Relaxed structures from a DFT study of CH3CHI adsorbed on Cu(111)

They can include metastable forms and reference structures, such as a clean host or a free molecule. Learned potentials proposed many of the starting structures, and made any amorphous part.

A slab (C2Cu64H4I), relaxed in rev-vdW-DF2 with the first 32 atoms held:
71
Lattice="10.2041 0 0 -5.102 8.837 0 0 0 22.5" pbc="T T F"
Cu 1.276 0.736 6
Cu 3.826 0.736 6
Cu 6.378 0.736 6
Cu 8.929 0.736 6
Cu 0 2.946 6
Cu 2.551 2.946 6
Cu 5.102 2.946 6
Cu 7.653 2.946 6
Cu -1.276 5.155 6
Cu 1.275 5.155 6
Cu 3.826 5.155 6
Cu 6.378 5.155 6
Cu -2.551 7.364 6
Cu 0 7.364 6
Cu 2.551 7.364 6
Cu 5.102 7.364 6
Cu 0 0 8.083
Cu 2.551 0 8.083
Cu 5.102 0 8.083
Cu 7.653 0 8.083
Cu -1.276 2.209 8.083
Cu 1.275 2.209 8.083
Cu 3.826 2.209 8.083
Cu 6.378 2.209 8.083
Cu -2.551 4.418 8.083
Cu 0 4.418 8.083
Cu 2.551 4.418 8.083
Cu 5.102 4.418 8.083
Cu -3.827 6.628 8.083
Cu -1.276 6.628 8.083
Cu 1.276 6.628 8.083
Cu 3.826 6.628 8.083
Cu -0.031 1.491 10.136
Cu 2.519 1.485 10.142
Cu 5.07 1.49 10.145
Cu 7.622 1.484 10.139
Cu 3.795 3.701 10.144
Cu 6.348 3.704 10.146
Cu 5.069 5.91 10.142
Cu -3.858 8.117 10.138
Cu 3.796 8.117 10.137
Cu -1.303 3.709 10.15
Cu 1.238 3.71 10.15
Cu -2.567 5.904 10.161
Cu -0.033 5.936 10.206
Cu 2.503 5.901 10.163
Cu -1.289 8.11 10.166
Cu 1.228 8.112 10.168
Cu 1.235 0.753 12.206
Cu 3.776 0.787 12.2
Cu 6.352 0.792 12.187
Cu 8.894 0.753 12.203
Cu -0.039 2.928 12.182
Cu 2.522 2.954 12.201
Cu 5.063 2.974 12.211
Cu 7.604 2.952 12.198
Cu -1.341 5.14 12.234
Cu 1.263 5.152 12.243
Cu 3.798 5.172 12.209
Cu 6.325 5.174 12.208
Cu -2.615 7.389 12.177
Cu 2.544 7.389 12.176
Cu 5.066 7.385 12.209
Cu -0.031 7.471 12.36
C -0.107 7.549 14.342
I -0.103 5.293 14.674
H -1.107 7.765 14.746
H 1.986 7.835 14.904
H 6.037 0.417 15.057
C 0.977 8.159 15.202
H 0.842 7.962 16.279

A slab (C2Cu64H4I), relaxed in rev-vdW-DF2 with the first 32 atoms held:
71
Lattice="10.2041 0 0 -5.102 8.837 0 0 0 22.5" pbc="T T F"
Cu 1.276 0.736 6
Cu 3.826 0.736 6
Cu 6.378 0.736 6
Cu 8.929 0.736 6
Cu 0 2.946 6
Cu 2.551 2.946 6
Cu 5.102 2.946 6
Cu 7.653 2.946 6
Cu -1.276 5.155 6
Cu 1.275 5.155 6
Cu 3.826 5.155 6
Cu 6.378 5.155 6
Cu -2.551 7.364 6
Cu 0 7.364 6
Cu 2.551 7.364 6
Cu 5.102 7.364 6
Cu 0 0 8.083
Cu 2.551 0 8.083
Cu 5.102 0 8.083
Cu 7.653 0 8.083
Cu -1.276 2.209 8.083
Cu 1.275 2.209 8.083
Cu 3.826 2.209 8.083
Cu 6.378 2.209 8.083
Cu -2.551 4.418 8.083
Cu 0 4.418 8.083
Cu 2.551 4.418 8.083
Cu 5.102 4.418 8.083
Cu -3.827 6.628 8.083
Cu -1.276 6.628 8.083
Cu 1.276 6.628 8.083
Cu 3.826 6.628 8.083
Cu -0.031 1.493 10.142
Cu 7.619 1.493 10.14
Cu -1.312 3.703 10.141
Cu -2.58 5.903 10.137
Cu -0.03 5.91 10.139
Cu 2.518 5.906 10.141
Cu 5.072 5.905 10.142
Cu -3.854 8.119 10.144
Cu 1.242 8.12 10.142
Cu 3.792 8.116 10.146
Cu 2.525 1.493 10.154
Cu 5.061 1.514 10.192
Cu 1.257 3.693 10.16
Cu 3.81 3.68 10.197
Cu 6.33 3.692 10.16
Cu -1.307 8.13 10.159
Cu 1.203 0.737 12.182
Cu 3.776 0.718 12.226
Cu 6.364 0.736 12.181
Cu 8.89 0.754 12.212
Cu -0.054 2.969 12.2
Cu 2.482 2.976 12.237
Cu 7.644 2.968 12.195
Cu -1.308 5.18 12.205
Cu 1.234 5.184 12.207
Cu 3.781 5.21 12.183
Cu 6.358 5.205 12.184
Cu -2.597 7.37 12.198
Cu -0.03 7.374 12.205
Cu 2.512 7.386 12.212
Cu 5.059 7.388 12.208
Cu 5.136 3.009 12.369
C 5.173 2.969 14.351
I 3.224 1.824 14.669
H 5.861 2.216 14.764
H 4.349 4.918 14.898
H 6.103 4.731 15.075
C 5.135 4.213 15.209
H 5.018 3.998 16.285
